Relaxed structures: Pnnm CaCl2(110) on R-3m KErS2(10-14)

1 cell of CaCl2(110) on 1 of KErS2(10-14), with [001] along [1-210]; the film is strained by −3.9% and −4.1% in the plane and +1.3% along its normal. The learned potential PET-MAD placed the film on the substrate, for up to three pairs of terminations. DFT then relaxed up to 6 Å on each side of the interface, with the rest of the substrate held and the rest of the film rigid, and the same atoms of each slab alone.

The interface (10 Ca, 20 Cl, 7 Er, 7 K and 14 S atoms), relaxed in r2SCAN+rVV10:
58
Lattice="3.9795 0 0 0 8.597 0 0 0 56" pbc="T T F"
K 0.006 6.032 7.297
S 1.993 8.497 7.293
Er 0 1.643 7.685
S 1.992 3.563 7.651
S 0.001 1.759 10.335
Er 1.989 3.681 10.403
K 1.992 7.913 10.404
S 0 5.531 10.58
S 1.99 3.672 13.185
K 0 1.228 13.371
Er 0 5.527 13.371
S 1.99 7.382 13.557
S 0 5.514 16.098
K 1.99 3.071 16.284
Er 1.99 7.369 16.284
S 0 0.627 16.47
S 1.99 7.356 19.01
Er 0 0.614 19.197
K 0 4.913 19.197
S 1.99 2.469 19.383
S 0.005 0.636 21.936
Er 1.996 2.481 22.093
K 1.996 6.821 22.2
S 0.009 4.38 22.289
S 2.001 2.504 24.743
Er 0.012 4.273 24.946
K 0.018 0.035 25.191
S 2.004 6.044 25.52
Cl 2.016 0.602 27.478
Cl 0.017 3.856 27.85
Ca 2.009 5.769 28.351
Ca 0.026 1.289 29.099
Cl 0.02 7.199 29.386
Cl 2.015 2.083 30.694
Cl 2.021 5.4 31.49
Cl 0.031 8.342 32.868
Ca 2.021 1.443 33.321
Ca 0.031 5.741 33.322
Cl 0.033 3.141 33.779
Cl 2.02 6.036 35.143
Cl 2.021 0.97 36.035
Cl 0.031 3.862 37.402
Ca 0.031 1.261 37.856
Ca 2.021 5.56 37.856
Cl 0.033 7.258 38.313
Cl 2.02 1.556 39.678
Cl 2.021 5.087 40.57
Cl 0.031 7.979 41.937
Ca 2.021 1.08 42.39
Ca 0.031 5.378 42.391
Cl 0.033 2.778 42.848
Cl 2.021 5.867 44.154
Cl 2.018 0.598 45.149
Cl 0.032 3.746 46.294
Ca 2.022 5.441 46.799
Ca 0.026 1.101 47.022
Cl 0.034 7.001 47.752
Cl 2.015 1.672 48.654

The strained slab of Pnnm CaCl2(110) alone (10 Ca and 20 Cl atoms), relaxed in r2SCAN+rVV10:
30
Lattice="3.9795 0 0 0 8.597 0 0 0 35.84" pbc="T T F"
Cl 2.021 0.974 7.118
Cl 0.04 4.242 8.032
Ca 0.031 1.546 8.753
Ca 2.029 5.803 8.979
Cl 0.04 7.5 9.479
Cl 2.026 2.039 10.632
Cl 2.029 5.391 11.626
Cl 0.039 8.468 12.936
Ca 2.03 1.569 13.389
Ca 0.04 5.866 13.39
Cl 0.041 3.267 13.847
Cl 2.029 6.161 15.211
Cl 2.029 1.096 16.103
Cl 0.039 3.988 17.47
Ca 0.04 1.386 17.925
Ca 2.03 5.685 17.924
Cl 0.041 7.383 18.382
Cl 2.029 1.681 19.746
Cl 2.029 5.213 20.638
Cl 0.039 8.104 22.005
Ca 2.03 1.206 22.458
Ca 0.04 5.503 22.459
Cl 0.041 2.903 22.916
Cl 2.029 5.992 24.222
Cl 2.026 0.723 25.218
Cl 0.041 3.871 26.362
Ca 2.031 5.566 26.867
Ca 0.035 1.226 27.09
Cl 0.043 7.126 27.82
Cl 2.024 1.797 28.722
